Relaxed point defects in AlGaAsSb (I212121)

Each is one defect in a periodic cell, named by the atoms that it adds and removes. Nearby atoms may have rearranged, and its site needn't be the most stable one. Unless it was free, the lattice is the bulk crystal's, which may come from another functional.

One As vacancy (Al12As11Ga12Sb12, charge -3), loosely relaxed in r2SCAN+rVV10:
47
Lattice="8.8492 2.9492 5.8743 8.8492 -2.9492 -5.8743 0 11.7968 0" pbc="T T T"
As 8.861 4.428 -4.411
Al 9.495 9.708 -3.673
Al 10.177 2.913 -2.935
Al 7.519 5.927 -2.943
Al 7.803 -0.262 -2.848
As 8.872 7.546 -1.663
Sb 11.636 10.269 -1.688
As 2.971 1.489 -1.509
Sb 5.905 4.407 -1.475
Sb 11.797 4.422 -1.459
As 14.733 7.34 -1.478
As 2.975 7.352 -1.463
As 8.849 1.477 -1.406
Sb 5.871 10.312 -1.43
As 14.889 1.406 -1.347
Ga 10.243 6.114 -0.107
Ga 13.194 8.739 -0.099
Ga 4.352 0.103 0.014
Ga 10.397 0.111 -0.028
Ga 7.365 2.803 0.04
Ga 13.367 2.796 0.006
Ga 4.459 6.044 0.034
Ga 16.262 5.977 0.005
Ga 7.385 8.646 -0.04
Ga 1.513 8.74 -0.01
Ga 16.575 0.197 0.309
Ga 1.45 2.47 0.306
As 11.816 7.331 1.411
Sb 14.718 10.298 1.389
As 5.874 1.454 1.481
As 11.83 1.486 1.458
Sb 14.918 4.285 1.542
Sb 2.999 4.408 1.47
Sb 8.824 4.486 1.466
As 5.879 7.432 1.526
Sb 8.89 10.262 1.463
Sb 2.676 10.542 1.552
Al 10.488 2.959 2.924
Al 13.179 5.824 2.884
Al 4.457 8.947 2.892
Al 7.225 11.75 2.905
Al 13.139 11.772 2.921
Al 4.625 2.966 3.03
Al 7.201 5.924 3.026
Al 10.512 8.76 2.978
Sb 8.829 13.246 4.366
Sb 8.946 7.244 4.54

One As vacancy (Al12As11Ga12Sb12, charge +1), loosely relaxed in r2SCAN+rVV10:
47
Lattice="8.8492 2.9492 5.8743 8.8492 -2.9492 -5.8743 0 11.7968 0" pbc="T T T"
As 8.856 4.427 -4.398
Al 7.912 -0.366 -3.051
Al 9.868 9.199 -3.025
Al 10.146 2.945 -2.892
Al 7.557 5.917 -2.929
As 8.858 1.387 -1.492
As 2.965 1.469 -1.452
As 14.696 1.537 -1.484
Sb 5.92 4.423 -1.466
Sb 11.792 4.441 -1.453
As 8.85 7.454 -1.509
Sb 5.955 10.332 -1.503
Sb 11.758 10.327 -1.484
As 2.961 7.382 -1.436
As 14.737 7.352 -1.447
Ga 16.034 -0.041 -0.21
Ga 1.538 2.908 -0.056
Ga 4.451 0.129 0
Ga 10.347 0.154 0.03
Ga 7.394 2.759 -0.033
Ga 4.444 6.039 -0.017
Ga 16.209 6.021 0.047
Ga 10.325 6.09 -0.023
Ga 7.349 8.698 0
Ga 13.238 8.681 -0.033
Ga 13.281 2.852 0.055
Ga 1.507 8.724 0.051
Sb 8.824 4.451 1.427
As 5.926 1.462 1.469
As 11.799 1.502 1.486
Sb 14.927 4.25 1.548
Sb 2.953 4.435 1.512
As 11.843 7.322 1.482
As 5.821 7.426 1.476
Sb 8.87 10.293 1.485
Sb 14.697 10.306 1.499
Sb 2.81 10.499 1.514
Al 4.59 2.912 2.94
Al 10.483 3.007 2.908
Al 13.213 5.832 2.935
Al 7.176 5.927 2.89
Al 4.492 8.926 2.938
Al 7.207 11.761 2.945
Al 10.547 8.829 2.952
Al 13.105 11.836 2.967
Sb 8.805 7.385 4.395
Sb 8.905 13.25 4.373

One As vacancy (Al12As11Ga12Sb12, charge -1), relaxed in r2SCAN+rVV10:
47
Lattice="8.8492 2.9492 5.8743 8.8492 -2.9492 -5.8743 0 11.7968 0" pbc="T T T"
As 8.866 4.421 -4.409
Al 10.161 2.886 -2.943
Al 7.57 5.951 -2.949
Al 9.741 9.301 -2.889
Al 7.92 -0.399 -2.847
As 2.894 1.477 -1.495
As 14.791 1.467 -1.515
Sb 5.906 4.427 -1.493
Sb 11.799 4.396 -1.463
As 2.96 7.376 -1.477
As 14.743 7.358 -1.462
Sb 11.8 10.313 -1.452
As 8.861 1.437 -1.427
As 8.844 7.427 -1.439
Sb 5.878 10.35 -1.415
Ga 16.704 0.514 -0.073
Ga 0.993 2.395 -0.051
Ga 10.372 0.148 0.032
Ga 4.339 0.163 0.021
Ga 7.397 2.814 0
Ga 13.378 2.803 -0.01
Ga 4.3 5.919 -0.011
Ga 16.238 5.991 0.012
Ga 10.378 6.09 0
Ga 7.284 8.658 0.026
Ga 1.49 8.763 0.007
Ga 13.412 8.82 0.02
Sb 2.717 4.182 1.381
Sb 14.995 10.554 1.401
As 5.885 1.482 1.451
As 11.872 1.477 1.454
Sb 8.843 4.484 1.467
As 5.688 7.396 1.455
As 11.944 7.372 1.467
Sb 8.849 10.272 1.462
Sb 14.985 4.21 1.552
Sb 2.693 10.563 1.569
Al 10.518 2.931 2.876
Al 4.545 2.953 2.914
Al 13.218 5.787 2.921
Al 7.113 5.97 2.875
Al 10.543 8.812 2.925
Al 4.427 8.96 2.938
Al 7.2 11.773 2.911
Al 13.194 11.796 2.933
Sb 8.824 7.353 4.349
Sb 8.865 13.257 4.329

One As vacancy (Al12As11Ga12Sb12, charge -2, atomic moments summing to 0.5 μB), loosely relaxed in r2SCAN+rVV10:
47
Lattice="8.8492 2.9492 5.8743 8.8492 -2.9492 -5.8743 0 11.7968 0" pbc="T T T"
As 8.865 4.427 -4.412
Al 10.173 2.893 -2.952
Al 7.54 5.937 -2.956
Al 9.713 9.335 -3
Al 7.92 -0.415 -2.929
As 8.854 1.421 -1.461
As 14.814 1.444 -1.479
As 2.903 1.498 -1.491
Sb 5.904 4.419 -1.491
Sb 11.795 4.411 -1.47
As 2.954 7.375 -1.478
As 14.743 7.357 -1.471
As 8.841 7.451 -1.497
Sb 5.883 10.347 -1.451
Sb 11.778 10.304 -1.504
Ga 4.343 0.153 -0.004
Ga 10.381 0.15 0.008
Ga 7.391 2.793 -0.01
Ga 13.372 2.801 -0.025
Ga 4.356 5.978 0.008
Ga 16.256 5.985 -0.008
Ga 10.336 6.087 -0.03
Ga 7.314 8.684 0.007
Ga 1.473 8.763 -0.017
Ga 13.346 8.772 0.004
Ga 16.675 0.51 0.137
Ga 1.071 2.385 0.159
Sb 2.817 4.275 1.382
Sb 14.891 10.461 1.393
As 5.879 1.47 1.451
As 11.855 1.491 1.454
Sb 14.979 4.222 1.526
Sb 8.831 4.474 1.454
As 11.898 7.343 1.453
As 5.761 7.429 1.477
Sb 8.869 10.285 1.462
Sb 2.692 10.553 1.545
Al 10.503 2.946 2.902
Al 4.569 2.977 2.924
Al 13.21 5.778 2.914
Al 7.143 5.956 2.92
Al 10.527 8.791 2.94
Al 4.44 8.964 2.924
Al 7.217 11.785 2.915
Al 13.167 11.783 2.925
Sb 8.874 7.305 4.407
Sb 8.825 13.298 4.369

One Sb vacancy (Al12As12Ga12Sb11, charge +3), relaxed in r2SCAN+rVV10:
47
Lattice="8.8492 2.9492 5.8743 8.8492 -2.9492 -5.8743 0 11.7968 0" pbc="T T T"
As 8.838 -1.461 -4.468
As 8.862 4.419 -4.396
Al 7.571 -0.01 -2.964
Al 10.098 8.875 -2.973
Al 10.166 2.955 -2.924
Al 7.546 5.879 -2.937
As 2.947 1.48 -1.482
As 14.75 1.46 -1.475
Sb 5.899 4.415 -1.483
Sb 11.809 4.42 -1.465
As 14.754 7.337 -1.465
As 2.97 7.411 -1.463
As 8.873 7.363 -1.459
Sb 11.779 10.256 -1.465
Sb 5.911 10.378 -1.452
As 8.832 1.468 -1.44
Ga 10.625 0.411 -0.216
Ga 7.087 8.422 -0.23
Ga 4.352 0.129 0.007
Ga 16.232 0.133 -0.041
Ga 1.486 2.819 -0.031
Ga 7.382 2.845 0.009
Ga 13.336 2.842 -0.022
Ga 4.418 6 0.003
Ga 10.319 6.002 0.003
Ga 16.25 6.06 0.029
Ga 1.469 8.679 0.029
Ga 13.328 8.729 0.027
As 5.857 1.491 1.408
As 11.822 7.36 1.409
As 11.872 1.523 1.508
Sb 2.92 4.421 1.471
Sb 8.847 4.428 1.473
Sb 14.775 4.437 1.478
As 5.844 7.353 1.522
Sb 2.902 10.335 1.48
Sb 14.8 10.331 1.471
Al 4.562 2.963 2.934
Al 10.49 2.981 2.92
Al 7.202 5.864 2.925
Al 13.12 5.886 2.933
Al 4.536 8.881 2.932
Al 13.165 11.783 2.924
Al 10.752 8.604 3.158
Al 6.943 12.059 3.16
Sb 8.8 7.397 4.372
Sb 8.909 13.238 4.375

One Sb vacancy (Al12As12Ga12Sb11, charge -3), loosely relaxed in r2SCAN+rVV10:
47
Lattice="8.8492 2.9492 5.8743 8.8492 -2.9492 -5.8743 0 11.7968 0" pbc="T T T"
As 8.846 -1.391 -4.455
As 8.914 4.354 -4.399
Al 7.579 5.857 -2.962
Al 10.166 8.879 -2.965
Al 7.549 0 -2.852
Al 10.188 2.838 -2.869
Al 4.316 8.835 -2.802
As 2.745 7.306 -1.677
As 14.749 1.442 -1.458
As 2.983 1.498 -1.481
Sb 5.898 4.405 -1.482
Sb 11.819 4.395 -1.455
As 8.851 7.372 -1.511
Sb 11.807 10.342 -1.478
As 14.754 7.35 -1.421
As 8.951 1.317 -1.305
Sb 6.066 10.238 -1.311
Ga 1.446 2.921 -0.136
Ga 4.335 6.099 -0.118
Ga 4.526 0.141 0.002
Ga 16.23 0.121 0.023
Ga 7.425 2.753 0.008
Ga 13.311 2.801 0.046
Ga 16.25 5.962 -0.016
Ga 10.38 6.095 -0.02
Ga 1.564 8.682 -0.023
Ga 13.212 8.657 0.003
Ga 7.728 8.747 0.345
Ga 10.313 11.581 0.416
Sb 2.998 4.396 1.433
As 5.875 7.352 1.413
As 6.073 1.342 1.528
As 11.883 1.458 1.529
Sb 8.865 4.444 1.46
As 11.556 7.621 1.512
Sb 2.989 10.34 1.471
Sb 14.738 10.292 1.49
Sb 14.729 4.465 1.552
Al 9.361 9.749 2.078
Al 4.664 2.855 2.91
Al 10.513 2.932 2.947
Al 7.175 5.905 2.944
Al 12.985 6.046 2.865
Al 4.623 8.822 2.943
Al 7.508 11.469 2.939
Sb 8.868 7.565 4.142
Sb 8.856 13.252 4.43

One Sb vacancy (Al12As12Ga12Sb11, charge +1), loosely relaxed in r2SCAN+rVV10:
47
Lattice="8.8492 2.9492 5.8743 8.8492 -2.9492 -5.8743 0 11.7968 0" pbc="T T T"
As 8.839 -1.435 -4.475
As 8.863 4.394 -4.358
Al 10.125 8.881 -2.963
Al 7.53 0.012 -2.945
Al 10.179 2.88 -2.887
Al 7.556 5.923 -2.898
As 2.954 1.498 -1.488
As 14.742 1.466 -1.462
Sb 5.904 4.416 -1.49
Sb 11.785 4.411 -1.462
As 14.832 7.338 -1.546
As 2.879 7.367 -1.535
As 8.851 1.38 -1.365
As 8.846 7.455 -1.407
Sb 11.736 10.318 -1.436
Sb 5.953 10.352 -1.402
Ga 4.423 6.042 -0.063
Ga 13.342 8.732 -0.088
Ga 16.225 0.117 -0.035
Ga 4.404 0.153 -0.01
Ga 7.373 2.811 0.007
Ga 13.257 2.788 -0.011
Ga 1.506 2.861 -0.045
Ga 16.242 6.033 0.006
Ga 10.334 6.059 -0.019
Ga 1.472 8.678 0.016
Ga 7.45 8.819 0.186
Ga 10.26 11.801 0.214
As 11.793 7.46 1.393
As 5.923 1.426 1.457
As 11.814 1.446 1.529
Sb 2.987 4.415 1.475
Sb 8.854 4.436 1.469
Sb 14.701 4.434 1.469
As 5.87 7.386 1.483
Sb 2.921 10.337 1.472
Sb 14.781 10.313 1.467
Al 10.356 8.981 2.724
Al 7.352 11.678 2.773
Al 10.491 2.953 2.949
Al 7.189 5.893 2.932
Al 13.072 5.957 2.917
Al 4.558 8.85 2.943
Al 4.608 2.919 2.966
Al 13.166 11.776 2.984
Sb 8.846 7.438 4.313
Sb 8.864 13.201 4.356

One Sb vacancy (Al12As12Ga12Sb11, charge -1), relaxed in r2SCAN+rVV10:
47
Lattice="8.8492 2.9492 5.8743 8.8492 -2.9492 -5.8743 0 11.7968 0" pbc="T T T"
As 8.851 -1.429 -4.423
As 8.865 4.387 -4.414
Al 7.561 5.904 -2.961
Al 7.532 0.013 -2.871
Al 10.147 2.9 -2.896
Al 10.161 8.865 -2.925
Al 13.333 -0.045 -2.823
Al 4.323 8.846 -2.811
As 2.734 7.302 -1.701
As 14.96 7.425 -1.693
As 3.011 1.502 -1.456
Sb 11.851 4.393 -1.515
Sb 5.874 4.452 -1.529
As 8.853 7.368 -1.479
As 14.713 1.443 -1.442
As 8.837 1.451 -1.341
Sb 11.56 10.402 -1.253
Sb 6.13 10.232 -1.247
Ga 13.336 8.751 -0.167
Ga 10.362 6.003 -0.096
Ga 16.236 6.031 -0.072
Ga 4.339 6.061 -0.126
Ga 4.507 0.114 -0.004
Ga 16.215 0.15 0.022
Ga 1.497 2.839 -0.036
Ga 13.239 2.774 0.03
Ga 7.317 2.862 0.003
Ga 1.495 8.676 -0.035
Ga 7.892 8.729 0.478
Ga 9.841 11.857 0.656
As 11.802 7.41 1.335
As 5.898 7.357 1.382
As 5.888 1.496 1.513
Sb 2.954 4.43 1.467
Sb 8.862 4.434 1.464
Sb 14.733 4.431 1.464
Sb 2.963 10.329 1.46
Sb 14.745 10.32 1.47
As 11.815 1.458 1.575
Al 10.073 8.881 2.406
Al 7.615 11.846 2.586
Al 7.126 5.855 2.902
Al 13.073 5.946 2.888
Al 4.656 8.844 2.886
Al 10.529 2.989 2.986
Sb 8.831 7.369 4.281
Sb 8.874 13.299 4.423

One Sb vacancy (Al12As12Ga12Sb11, charge -2, atomic moments summing to 0.4 μB), loosely relaxed in r2SCAN+rVV10:
47
Lattice="8.8492 2.9492 5.8743 8.8492 -2.9492 -5.8743 0 11.7968 0" pbc="T T T"
As 8.841 -1.389 -4.469
As 8.904 4.347 -4.389
Al 7.568 5.857 -2.964
Al 10.15 8.88 -2.972
Al 7.54 0.001 -2.858
Al 10.187 2.843 -2.857
Al 4.321 8.83 -2.787
As 2.742 7.299 -1.677
As 2.988 1.508 -1.473
As 14.748 1.451 -1.451
Sb 5.883 4.415 -1.487
Sb 11.823 4.402 -1.457
As 8.837 7.374 -1.52
As 14.811 7.351 -1.485
Sb 11.746 10.352 -1.435
As 8.922 1.335 -1.293
Sb 6.083 10.235 -1.298
Ga 1.467 2.918 -0.116
Ga 4.33 6.09 -0.117
Ga 4.522 0.132 -0.002
Ga 16.221 0.117 0.017
Ga 7.396 2.779 0.01
Ga 13.299 2.8 0.041
Ga 16.243 5.97 -0.011
Ga 10.354 6.082 -0.048
Ga 1.558 8.665 -0.009
Ga 13.246 8.69 -0.044
Ga 7.754 8.735 0.365
Ga 10.258 11.658 0.462
As 5.865 7.354 1.4
As 6.046 1.357 1.528
Sb 2.996 4.401 1.45
Sb 8.859 4.446 1.463
Sb 14.707 4.468 1.547
As 11.569 7.611 1.456
Sb 2.98 10.341 1.47
Sb 14.737 10.295 1.486
As 11.88 1.467 1.559
Al 9.57 9.51 2.108
Al 4.642 2.871 2.943
Al 7.16 5.905 2.92
Al 12.976 6.054 2.879
Al 4.623 8.824 2.929
Al 7.563 11.527 2.858
Al 10.514 2.956 2.962
Sb 8.851 7.541 4.167
Sb 8.88 13.247 4.431

One Ga vacancy (Al12As12Ga11Sb12, charge -3), relaxed in r2SCAN+rVV10:
47
Lattice="8.8492 2.9492 5.8743 8.8492 -2.9492 -5.8743 0 11.7968 0" pbc="T T T"
As 8.993 -1.35 -4.477
As 8.854 4.404 -4.418
Al 7.569 -0.087 -2.978
Al 10.239 2.876 -3.02
Al 10.063 8.891 -2.963
Al 7.538 5.873 -2.932
As 8.844 1.472 -1.503
As 14.79 1.469 -1.47
Sb 5.863 4.416 -1.482
Sb 11.79 4.407 -1.482
As 2.944 7.348 -1.469
As 14.746 7.39 -1.471
Sb 5.866 10.34 -1.455
Sb 11.802 10.321 -1.515
As 2.815 1.606 -1.387
As 8.853 7.352 -1.447
Ga 4.34 0.221 -0.076
Ga 16.306 5.986 -0.12
Ga 10.326 0.141 -0.033
Ga 7.378 2.814 -0.015
Ga 13.32 2.813 -0.007
Ga 10.33 6.02 0.028
Ga 1.474 8.713 -0.007
Ga 7.361 8.716 -0.001
Ga 13.257 8.72 0.004
Ga 16.306 0.224 0.087
Ga 4.364 5.983 0.093
Sb 2.805 4.244 1.283
As 11.803 1.478 1.446
As 5.87 1.495 1.452
Sb 8.838 4.418 1.509
Sb 14.802 4.444 1.453
As 5.897 7.377 1.466
As 11.805 7.371 1.49
Sb 8.86 10.332 1.477
Sb 14.763 10.331 1.466
Sb 2.925 10.361 1.477
Al 4.544 3.056 2.878
Al 4.575 8.866 2.924
Al 7.198 11.831 2.925
Al 13.098 11.787 2.941
Al 10.579 3.003 2.973
Al 13.078 5.799 2.954
Al 7.266 5.995 3.003
Al 10.41 8.782 2.996
Sb 8.853 13.308 4.396
Sb 9.01 7.199 4.567

One Ga vacancy (Al12As12Ga11Sb12, charge -2, atomic moments summing to 0.5 μB), relaxed in r2SCAN+rVV10:
47
Lattice="8.8492 2.9492 5.8743 8.8492 -2.9492 -5.8743 0 11.7968 0" pbc="T T T"
As 8.959 -1.333 -4.529
As 8.855 4.435 -4.397
Al 7.567 -0.104 -2.967
Al 10.21 2.89 -2.998
Al 10.049 8.908 -3
Al 7.526 5.892 -2.924
As 8.848 1.447 -1.489
As 14.738 1.44 -1.493
Sb 5.869 4.411 -1.483
Sb 11.788 4.409 -1.484
As 8.846 7.378 -1.46
As 14.76 7.371 -1.471
Sb 11.786 10.312 -1.532
As 2.79 1.619 -1.394
As 2.983 7.375 -1.445
Sb 5.87 10.341 -1.431
Ga 4.328 0.224 -0.082
Ga 10.338 0.128 -0.012
Ga 7.38 2.803 -0.023
Ga 13.312 2.815 -0.013
Ga 10.317 6.036 0.005
Ga 16.29 6.006 -0.029
Ga 1.479 8.721 -0.006
Ga 7.367 8.708 0.019
Ga 13.271 8.71 -0.011
Ga 16.278 0.198 0.071
Ga 4.404 5.986 0.106
Sb 2.738 4.29 1.231
As 5.868 1.48 1.438
As 11.813 1.475 1.448
Sb 8.858 4.404 1.489
Sb 14.791 4.424 1.477
As 5.942 7.367 1.52
As 11.813 7.364 1.467
Sb 8.86 10.315 1.5
Sb 14.748 10.324 1.461
Sb 2.926 10.366 1.475
Al 4.506 3.01 2.833
Al 4.578 8.86 2.93
Al 7.207 11.827 2.935
Al 13.119 11.802 2.941
Al 10.585 2.996 2.965
Al 13.071 5.803 2.955
Al 7.293 5.906 3.029
Al 10.509 8.819 2.989
Sb 8.855 13.31 4.392
Sb 9.024 7.289 4.557

One Al vacancy (Al11As12Ga12Sb12, charge -3), loosely relaxed in r2SCAN+rVV10:
47
Lattice="8.8492 2.9492 5.8743 8.8492 -2.9492 -5.8743 0 11.7968 0" pbc="T T T"
As 8.859 4.453 -4.406
As 8.981 -1.576 -4.3
Al 7.582 -0.047 -3.004
Al 10.155 2.951 -2.94
Al 7.583 5.946 -2.876
Sb 11.634 10.143 -1.712
As 8.981 7.477 -1.582
As 8.86 1.448 -1.474
As 14.743 1.467 -1.463
Sb 5.901 4.413 -1.484
Sb 11.794 4.44 -1.477
As 2.951 7.377 -1.462
As 14.743 7.373 -1.477
Sb 5.913 10.321 -1.467
As 2.954 1.46 -1.447
Ga 10.43 0.06 -0.099
Ga 7.434 8.619 -0.071
Ga 13.232 8.806 -0.084
Ga 1.405 2.77 0.035
Ga 7.381 2.786 -0.003
Ga 13.276 2.823 -0.006
Ga 4.426 6.027 0.003
Ga 10.253 6.08 -0.04
Ga 16.231 6.064 -0.003
Ga 4.382 0.045 0.078
Ga 16.283 0.231 0.065
Ga 1.583 8.787 0.093
As 11.804 7.39 1.44
Sb 8.851 10.331 1.433
As 5.893 1.478 1.471
As 11.799 1.471 1.456
Sb 2.945 4.409 1.474
Sb 8.845 4.421 1.479
Sb 14.752 4.436 1.479
As 5.893 7.385 1.457
Sb 14.765 10.324 1.461
Sb 2.785 10.501 1.704
Al 7.18 5.9 2.934
Al 13.08 5.9 2.933
Al 4.541 8.904 2.863
Al 10.485 8.861 2.916
Al 7.225 11.799 2.934
Al 13.131 11.797 2.933
Al 4.541 2.895 3.007
Al 10.483 2.936 2.953
Sb 8.845 7.376 4.39
Sb 8.85 13.263 4.439

One interstitial As atom (Al12As13Ga12Sb12, charge +1), loosely relaxed in r2SCAN+rVV10:
49
Lattice="8.8492 2.9492 5.8743 8.8492 -2.9492 -5.8743 0 11.7968 0" pbc="T T T"
As 8.958 -1.404 -4.351
As 8.842 4.418 -4.443
Al 10.131 2.958 -2.959
Al 7.495 5.851 -2.987
Al 7.536 0.001 -2.912
Al 10.167 8.809 -2.882
Sb 11.645 10.677 -1.628
As 8.705 1.613 -1.489
Sb 11.773 4.379 -1.482
Sb 5.784 4.464 -1.523
As 14.831 7.242 -1.508
As 2.96 7.425 -1.481
As 8.779 7.356 -1.469
As 2.932 1.379 -1.358
As 14.775 1.572 -1.435
Sb 5.897 10.41 -1.376
Ga 16.374 0.327 -0.059
Ga 10.139 5.852 -0.062
Ga 10.148 0.346 -0.01
Ga 13.24 2.823 0.031
Ga 1.544 2.858 0.007
Ga 7.211 2.851 -0.013
Ga 16.304 5.937 -0.002
Ga 4.409 6.121 -0.025
Ga 1.469 8.716 0.004
Ga 7.36 8.739 0.011
Ga 4.39 0.111 0.126
Ga 13.193 7.905 0.099
As 12.568 10.069 0.734
Sb 2.978 4.502 1.45
As 5.92 7.373 1.444
As 5.851 1.487 1.509
As 11.765 1.521 1.48
Sb 8.718 4.343 1.496
Sb 14.768 4.387 1.473
Sb 2.939 10.274 1.545
Sb 8.846 10.355 1.467
As 11.588 6.936 1.599
Sb 14.956 10.68 1.585
Al 10.617 8.893 2.815
Al 10.46 2.971 2.95
Al 4.672 3.095 2.902
Al 7.232 5.959 2.948
Al 4.582 8.766 2.933
Al 13.106 5.706 3.039
Al 7.201 11.836 2.962
Al 13.108 11.94 3.024
Sb 8.957 7.394 4.346
Sb 8.847 13.286 4.424

One interstitial As atom (Al12As13Ga12Sb12, charge +3), loosely relaxed in r2SCAN+rVV10:
49
Lattice="8.8492 2.9492 5.8743 8.8492 -2.9492 -5.8743 0 11.7968 0" pbc="T T T"
As 8.83 -1.464 -4.407
As 8.821 4.443 -4.392
Al 10.142 8.867 -2.962
Al 7.552 -0.025 -2.897
Al 10.142 2.912 -2.939
Al 7.659 6.029 -2.817
As 8.875 1.438 -1.465
Sb 11.775 4.408 -1.512
As 14.736 7.365 -1.513
Sb 5.895 10.304 -1.47
Sb 11.746 10.4 -1.547
As 2.885 1.378 -1.399
As 14.74 1.467 -1.444
Sb 5.89 4.405 -1.366
As 2.89 7.412 -1.449
As 8.931 7.458 -1.357
Ga 16.315 5.955 -0.165
Ga 13.224 8.801 -0.163
Ga 13.218 2.795 -0.053
Ga 4.437 0.1 0.014
Ga 10.342 0.155 0.028
Ga 16.282 0.167 -0.047
Ga 7.466 2.739 0.028
Ga 1.481 2.79 0.036
Ga 10.39 6.008 0.006
Ga 4.353 6.144 0.01
Ga 7.372 8.742 0.036
Ga 1.446 8.798 -0.02
As 5.896 1.473 1.439
Sb 2.963 4.433 1.441
As 11.816 1.483 1.468
Sb 14.743 4.38 1.478
Sb 8.855 4.459 1.471
As 5.898 7.381 1.456
As 11.882 7.373 1.487
Sb 2.938 10.331 1.503
Sb 8.883 10.319 1.472
Sb 14.748 10.357 1.477
As 14.816 7.36 1.706
Al 10.467 2.927 2.909
Al 4.617 2.975 2.905
Al 7.166 5.876 2.918
Al 4.562 8.821 2.915
Al 10.522 8.865 2.937
Al 7.209 11.786 2.897
Al 13.015 5.757 3.045
Al 13.073 11.811 2.973
Sb 8.918 7.272 4.317
Sb 8.812 13.269 4.356

One interstitial As atom (Al12As13Ga12Sb12, charge -1), loosely relaxed in r2SCAN+rVV10:
49
Lattice="8.8492 2.9492 5.8743 8.8492 -2.9492 -5.8743 0 11.7968 0" pbc="T T T"
As 8.173 -0.908 -5.351
As 8.863 4.41 -4.418
As 9.65 -1.096 -3.417
Al 10.15 2.937 -2.942
Al 7.56 5.822 -2.896
Al 7.611 -0.008 -2.785
Al 10.262 8.593 -2.622
As 14.6 1.41 -1.604
As 2.981 1.419 -1.495
As 2.961 7.387 -1.5
Sb 5.877 10.306 -1.46
As 8.802 1.62 -1.383
Sb 5.864 4.413 -1.443
Sb 11.807 4.378 -1.442
As 14.76 7.343 -1.446
As 8.813 7.188 -1.312
Sb 11.917 10.243 -1.304
Ga 1.39 2.91 -0.397
Ga 16.135 -0.013 -0.241
Ga 10.332 0.203 -0.086
Ga 4.415 0.125 0.045
Ga 13.332 2.789 0.014
Ga 4.36 6.02 0.015
Ga 16.253 6 -0.004
Ga 1.495 8.679 0.008
Ga 7.342 8.665 -0.008
Ga 7.358 2.891 0.099
Ga 10.359 5.946 0.109
Ga 13.406 8.671 0.131
Sb 8.83 10.385 1.322
As 11.817 1.464 1.442
Sb 2.799 4.36 1.352
As 5.85 7.359 1.45
As 5.879 1.472 1.484
Sb 14.793 4.404 1.526
As 11.826 7.368 1.496
Sb 2.948 10.289 1.51
Sb 14.851 10.332 1.541
Sb 8.843 4.422 1.607
Al 4.414 2.889 2.849
Al 10.512 9.003 2.774
Al 10.512 2.886 2.946
Al 7.134 5.911 2.947
Al 13.118 5.874 2.936
Al 7.191 11.733 2.898
Al 13.12 11.803 2.915
Al 4.582 8.817 2.966
Sb 8.81 7.586 4.131
Sb 8.879 13.145 4.333

One interstitial As atom (Al12As13Ga12Sb12, charge -3), loosely relaxed in r2SCAN+rVV10:
49
Lattice="8.8492 2.9492 5.8743 8.8492 -2.9492 -5.8743 0 11.7968 0" pbc="T T T"
As 8.899 -1.445 -4.514
As 8.775 4.501 -4.414
Al 7.53 0.016 -3.043
Al 10.113 2.935 -3.031
Al 7.441 5.957 -2.976
Al 10.121 8.869 -2.984
Sb 5.718 4.429 -1.636
As 14.622 7.598 -1.555
Sb 11.667 10.534 -1.603
As 8.776 1.499 -1.533
As 14.783 1.503 -1.531
Sb 11.82 4.307 -1.487
As 2.875 7.315 -1.534
As 8.88 7.324 -1.511
Sb 6.063 10.155 -1.508
As 3.538 0.945 -1.174
Ga 7.22 2.854 -0.191
Ga 13.104 8.926 -0.18
Ga 16.245 0.164 -0.064
Ga 4.414 6.095 -0.061
Ga 10.25 0.251 0.031
Ga 1.919 2.401 -0.044
Ga 13.305 2.75 0.02
Ga 10.361 6.003 -0.043
Ga 7.501 8.633 0.025
Ga 1.484 8.71 -0.022
Ga 15.868 6.325 0.095
Ga 4.809 11.513 0.35
Sb 8.733 4.35 1.307
As 11.864 7.461 1.287
Sb 2.936 4.424 1.354
As 5.927 7.351 1.442
Sb 14.678 10.398 1.377
As 6.03 1.483 1.514
As 11.75 1.572 1.527
Sb 14.601 4.491 1.541
Sb 8.94 10.285 1.513
Sb 2.958 10.176 1.618
Al 4.607 3.015 2.85
Al 13.046 11.81 2.939
Al 10.606 3.296 3.027
Al 12.794 5.778 3.034
Al 7.335 5.981 2.95
Al 10.393 8.539 3.011
Al 4.653 8.761 3.014
Al 7.368 11.854 2.959
As 10.386 5.835 3.486
Sb 8.987 13.375 4.381
Sb 8.453 7.685 4.632

One interstitial As atom (Al12As13Ga12Sb12, charge -2, atomic moments summing to 0.4 μB), loosely relaxed in r2SCAN+rVV10:
49
Lattice="8.8492 2.9492 5.8743 8.8492 -2.9492 -5.8743 0 11.7968 0" pbc="T T T"
As 8.867 -1.486 -4.423
As 8.857 4.486 -4.408
Al 7.519 0.005 -2.986
Al 10.167 2.954 -3.001
Al 7.454 5.906 -2.974
Al 10.133 8.85 -2.927
As 8.815 1.518 -1.564
Sb 5.746 4.398 -1.6
Sb 11.752 10.454 -1.576
As 14.81 1.499 -1.469
Sb 11.853 4.331 -1.479
As 8.87 7.29 -1.506
As 2.882 7.364 -1.543
As 14.746 7.438 -1.495
Sb 6.037 10.151 -1.509
As 3.419 1.005 -1.26
Ga 7.278 2.817 -0.152
Ga 13.204 8.808 -0.169
Ga 10.33 0.295 -0.065
Ga 10.354 5.985 -0.064
Ga 4.378 6.06 -0.104
Ga 16.247 0.133 -0.008
Ga 7.469 8.609 0.005
Ga 1.503 8.738 -0.019
Ga 13.333 2.79 0.053
Ga 1.918 2.363 0.168
Ga 16.057 6.136 0.195
Ga 4.774 11.574 0.275
Sb 8.782 4.357 1.318
As 11.814 7.433 1.298
Sb 8.91 10.407 1.336
Sb 2.974 4.422 1.418
As 5.858 7.326 1.379
Sb 14.68 10.348 1.408
As 6.008 1.477 1.52
As 11.751 1.581 1.505
Sb 14.598 4.49 1.62
Sb 2.973 10.229 1.604
Al 7.221 5.89 2.847
Al 10.457 8.843 2.809
Al 4.641 3.009 2.899
Al 7.334 11.803 2.945
Al 13.051 11.825 2.906
Al 10.5 3.213 3.04
Al 4.659 8.773 2.979
Al 12.675 5.918 3.097
As 10.203 5.95 3.828
Sb 8.36 7.892 4.093
Sb 8.926 13.331 4.399
